Relaxed crystal structures

In2Sn2S5 (P-3m1), relaxed in r2SCAN+rVV10:
{"group": "P-3m1", "cell": {"a": 3.787, "c": 17.85}, "sites": [["In", "2d", "1/3", "2/3", 0.0987], ["Sn", "2c", 0, 0, 0.3407], ["S", "1a", 0, 0, 0], ["S", "2d", "1/3", "2/3", 0.58], ["S", "2d", "1/3", "2/3", 0.8308]]}

In2Sn2S5 (Cmc21), relaxed in r2SCAN+rVV10:
{"group": "Cmc2_1", "cell": {"a": 3.823, "b": 13.124, "c": 16.724}, "sites": [["Sn", "4a", 0, 0.0156, 0.008], ["Sn", "4a", 0, 0.5318, 0.2811], ["In", "4a", 0, 0.2786, 0.1294], ["In", "4a", 0, 0.2592, 0.403], ["S", "4a", 0, 0.1726, 0.2588], ["S", "4a", 0, 0.6702, 0.0545], ["S", "4a", 0, 0.6179, 0.436], ["S", "4a", 0, 0.9016, 0.1536], ["S", "4a", 0, 0.8789, 0.3657]]}

In2Sn2S5 (C2/m), relaxed in r2SCAN+rVV10:
{"group": "C2/m", "cell": {"a": 12.516, "b": 3.833, "c": 9.271, "beta": 104.59}, "sites": [["In", "4i", 0.1502, 0.5, 0.0804], ["Sn", "4i", 0.8656, 0, 0.4349], ["S", "2a", 0, 0, 0], ["S", "4i", 0.2947, 0, 0.1701], ["S", "4i", 0.1465, 0.5, 0.3712]]}

In2Sn2S5 (P21/m), relaxed in r2SCAN+rVV10:
{"group": "P2_1/m", "cell": {"a": 9.115, "b": 3.858, "c": 12.048, "beta": 86.52}, "sites": [["In", "2e", 0.1502, 0.25, 0.9432], ["In", "2e", 0.5112, 0.75, 0.86], ["Sn", "2e", 0.1163, 0.75, 0.3349], ["Sn", "2e", 0.6395, 0.75, 0.4469], ["S", "2e", 0.3165, 0.25, 0.3178], ["S", "2e", 0.6495, 0.75, 0.213], ["S", "2e", 1.0017, 0.25, 0.1293], ["S", "2e", 0.3365, 0.75, 0.0411], ["S", "2e", 0.8311, 0.25, 0.4446]]}

In2Sn2S5 (C2/m), relaxed in r2SCAN+rVV10:
{"group": "C2/m", "cell": {"a": 12.713, "b": 3.903, "c": 17.844, "beta": 113.54}, "sites": [["Sn", "4i", 0.164, 0.5, 0.0488], ["Sn", "4i", 0.5116, 0.5, 0.1955], ["In", "4i", 0.3315, 0.5, 0.3424], ["In", "4i", 0.6115, 0, 0.4471], ["S", "2a", 0, 0, 0], ["S", "2c", 0, 0, 0.5], ["S", "4i", 0.3203, 0, 0.0957], ["S", "4i", 0.6617, 0, 0.2037], ["S", "4i", 0.4416, 0, 0.3093], ["S", "4i", 0.7196, 0.5, 0.4035]]}

In2Sn2S5 (Pmmn), relaxed in r2SCAN+rVV10:
{"group": "Pmmn", "origin": 2, "cell": {"a": 4.036, "b": 25.166, "c": 4.307}, "sites": [["In", "4e", 0.25, 0.1718, 0.8317], ["Sn", "4e", 0.25, -0.0536, 0.383], ["S", "2a", 0.25, 0.25, 1.1522], ["S", "4e", 0.25, 0.0743, 1.0116], ["S", "4e", 0.25, 0.8451, 0.5051]]}

In2Sn2S5 (C2/m), relaxed in r2SCAN+rVV10:
{"group": "C2/m", "cell": {"a": 20.068, "b": 3.877, "c": 11.888, "beta": 79.34}, "sites": [["In", "4i", 0.8339, 0, 1.0006], ["In", "4i", 0.9734, 0.5, 0.1912], ["Sn", "4i", 0.8378, 0, 0.3799], ["Sn", "4i", 0.6301, 0, 0.3343], ["S", "4i", 0.8647, 0.5, 0.1258], ["S", "4i", 0.7069, 0, 0.1204], ["S", "4i", 0.0485, 0, 0.149], ["S", "4i", 0.9282, 0.5, 0.401], ["S", "4i", 0.7042, 0.5, 0.3958]]}

In2Sn2S5 (P21/m), relaxed in r2SCAN+rVV10:
{"group": "P2_1/m", "cell": {"a": 10.53, "b": 3.773, "c": 12.244, "beta": 118.45}, "sites": [["In", "2e", 0.191, 0.25, 0.101], ["In", "2e", 0.5124, 0.75, 0.1489], ["Sn", "2e", 0.922, 0.75, 0.2536], ["Sn", "2e", 0.3275, 0.75, 0.5131], ["S", "2e", 0.6459, 0.75, 0.0053], ["S", "2e", 0.9518, 0.25, 0.0965], ["S", "2e", 0.3377, 0.75, 0.2452], ["S", "2e", 0.6907, 0.25, 0.2764], ["S", "2e", 0.1349, 0.25, 0.4305]]}

In2Sn2S5 (P21/m), relaxed in r2SCAN+rVV10:
{"group": "P2_1/m", "cell": {"a": 9.216, "b": 3.733, "c": 12.011, "beta": 82.35}, "sites": [["In", "2e", 0.1712, 0.25, 0.948], ["Sn", "2e", 0.5275, 0.75, 0.8499], ["In", "2e", 0.0549, 0.75, 0.3105], ["Sn", "2e", 0.6617, 0.75, 0.4745], ["S", "2e", 0.2558, 0.25, 0.3194], ["S", "2e", 0.6228, 0.75, 0.2323], ["S", "2e", -0.022, 0.25, 0.1357], ["S", "2e", 0.3127, 0.75, 0.0426], ["S", "2e", 0.8613, 0.25, 0.4283]]}

In2Sn2S5 (Pmc21), relaxed in r2SCAN+rVV10:
{"group": "Pmc2_1", "cell": {"a": 3.86, "b": 24.051, "c": 9.177}, "sites": [["In", "2a", 0, 0.1175, 0], ["In", "2a", 0, 0.2182, 0.356], ["In", "2b", 0.5, 0.1606, 0.6407], ["In", "2b", 0.5, 0.2566, 0.996], ["Sn", "2a", 0, 0.3565, 0.6616], ["Sn", "2a", 0, 0.4076, 0.1609], ["Sn", "2b", 0.5, 0.0289, 0.3175], ["Sn", "2b", 0.5, 0.4823, 0.9099], ["S", "2a", 0, 0.0229, 0.1228], ["S", "2a", 0, 0.1251, 0.4846], ["S", "2a", 0, 0.2082, 0.8382], ["S", "2a", 0, 0.2933, 0.1633], ["S", "2a", 0, 0.4677, 0.7202], ["S", "2b", 0.5, 0.0835, 0.8289], ["S", "2b", 0.5, 0.1666, 0.1593], ["S", "2b", 0.5, 0.2546, 0.5119], ["S", "2b", 0.5, 0.3485, 0.8558], ["S", "2b", 0.5, 0.4093, 0.3525]]}
